Relaxed surfaces of Ta2V2C3 (R-3m)

Miller indices refer to the conventional cell with roughly a = 3.0 Å, c = 28.2 Å. A slab's termination, or an adsorbate's site, needn't be the most stable one. Unless it was free, the lattice is the bulk crystal's, which may come from another functional.

A (1 0 -1 10) slab (18 C, 12 Ta and 12 V atoms), relaxed in r2SCAN:
42
Lattice="3.0501 0 0 0 13.079 0 0 0 25.7492" pbc="T T F"
C 1.525 1.298 7.449
V 0 2.576 7.564
C 1.525 11.198 7.895
Ta 0 12.758 7.858
Ta 0 9.693 8.351
C 1.525 8.088 8.488
V 0 6.868 8.885
C 0 3.168 9.431
V 1.525 4.541 9.438
Ta 1.525 1.582 9.72
C 0 13.038 9.915
Ta 1.525 11.465 10.229
C 0 9.913 10.46
V 1.525 8.599 10.623
V 0 6.292 11.332
C 1.525 4.926 11.406
Ta 0 3.348 11.63
C 1.525 1.776 11.905
Ta 0 0.201 12.133
C 1.525 11.696 12.403
V 0 10.377 12.489
C 0 6.718 13.347
V 1.525 8.037 13.26
Ta 1.525 5.134 13.617
C 0 3.559 13.844
Ta 1.525 1.987 14.12
C 0 0.409 14.343
V 1.525 12.122 14.417
V 0 9.815 15.127
C 1.525 8.501 15.289
Ta 0 6.949 15.52
C 1.525 5.376 15.834
Ta 0 3.753 16.03
V 0 0.794 16.311
C 1.525 2.167 16.319
V 1.525 11.546 16.865
C 0 10.326 17.261
Ta 1.525 8.72 17.398
Ta 1.525 5.656 17.891
C 0 7.216 17.854
V 1.525 2.759 18.186
C 0 4.037 18.3

A (10-14) slab (15 C, 10 Ta and 10 V atoms), relaxed in r2SCAN:
35
Lattice="3.0501 0 0 0 10.2926 0 0 0 27.2561" pbc="T T F"
V 0 3.094 8.005
C 1.525 4.323 7.968
Ta 0 5.89 8.438
C 1.525 7.451 8.55
Ta 0 8.936 9.088
C 1.525 0.26 9.286
V 0 1.525 9.829
V 1.525 4.029 10.12
C 0 5.327 10.47
Ta 1.525 6.853 10.815
C 0 8.435 11.099
Ta 1.525 10.013 11.533
C 0 1.251 11.873
V 1.525 2.52 12.276
V 0 5.012 12.5
C 1.525 6.259 12.933
Ta 0 7.828 13.244
C 1.525 9.389 13.628
Ta 0 0.657 14.012
C 1.525 2.226 14.323
V 0 3.473 14.756
V 1.525 5.964 14.98
C 0 7.233 15.383
Ta 1.525 8.764 15.723
C 0 0.05 16.157
Ta 1.525 1.632 16.441
C 0 3.158 16.787
V 1.525 4.456 17.137
V 0 6.96 17.427
C 1.525 8.225 17.97
Ta 0 9.841 18.168
C 1.525 1.034 18.706
Ta 0 2.595 18.818
C 1.525 4.162 19.289
V 0 5.39 19.251

A (10-17) slab (12 C, 8 Ta and 8 V atoms), relaxed in RPBE:
28
Lattice="3.0767 0 0 -1.5384 11.5685 0 0 0 22.1247" pbc="T T F"
C 1.538 2.9 7.553
C 0 11.265 7.6
Ta 0 1.323 7.746
C 1.538 6.132 7.709
Ta 0 4.471 7.812
V 1.538 9.992 7.818
V 0 7.452 8.032
V 0 11.4 9.806
C 0 1.182 9.87
Ta 1.538 2.754 9.919
C 0 4.38 9.883
Ta 1.538 6.016 10.033
C 0 7.616 10.003
V 1.538 8.973 10.175
V 0 1.276 11.95
C 1.538 2.633 12.122
Ta 0 4.233 12.092
C 1.538 5.869 12.242
Ta 0 7.495 12.206
C 1.538 9.067 12.254
V 0 10.417 12.319
V 1.538 2.797 14.093
V 0 0.257 14.307
Ta 1.538 5.778 14.313
C 0 4.117 14.416
Ta 1.538 8.927 14.379
C 0 10.553 14.525
C 0 7.349 14.572

A (10-17) slab with H added as an adsorbate (24 C, 1 H, 16 Ta and 16 V atoms), relaxed in RPBE with the first 28 atoms held:
57
Lattice="6.1535 0 0 -1.5384 11.5685 0 0 0 22.1247" pbc="T T F"
C 1.538 2.9 6.303
C 4.615 2.9 6.303
C 0 11.265 6.35
C 3.077 11.265 6.35
Ta 0 1.323 6.496
Ta 3.077 1.323 6.496
C 1.538 6.132 6.459
C 4.615 6.132 6.459
Ta 0 4.471 6.562
Ta 3.077 4.471 6.562
V 1.538 9.992 6.568
V 4.615 9.992 6.568
V 0 7.452 6.782
V 3.077 7.452 6.782
C 0 1.182 8.62
C 3.077 1.182 8.62
C 0 4.38 8.633
C 3.077 4.38 8.633
V 0 11.4 8.556
V 3.077 11.4 8.556
Ta 1.538 2.754 8.669
Ta 4.615 2.754 8.669
Ta 1.538 6.016 8.783
Ta 4.615 6.016 8.783
C 0 7.616 8.753
C 3.077 7.616 8.753
V 1.538 8.973 8.925
V 4.615 8.973 8.925
V -0.003 1.277 10.703
V 3.079 1.278 10.703
Ta 0.001 4.232 10.841
Ta 3.075 4.231 10.841
C 1.538 2.63 10.874
C 4.615 2.634 10.877
C 1.538 5.867 10.989
C 4.615 5.867 10.989
Ta 0 7.494 10.953
Ta 3.078 7.493 10.954
C 1.538 9.069 11.003
C 4.617 9.069 11.002
V 0 10.421 11.073
V 3.077 10.417 11.069
V 1.537 2.792 12.844
V 4.614 2.796 12.861
V -0.015 0.258 13.085
V 3.099 0.257 13.086
Ta 1.539 5.775 13.055
Ta 4.614 5.776 13.057
Ta 1.532 8.928 13.123
Ta 4.623 8.929 13.123
C 0.001 4.116 13.154
C 3.077 4.118 13.157
C 3.078 10.515 13.249
C 0 7.343 13.313
C 3.078 7.348 13.313
C 0.001 10.558 13.279
H 4.617 1.275 13.83
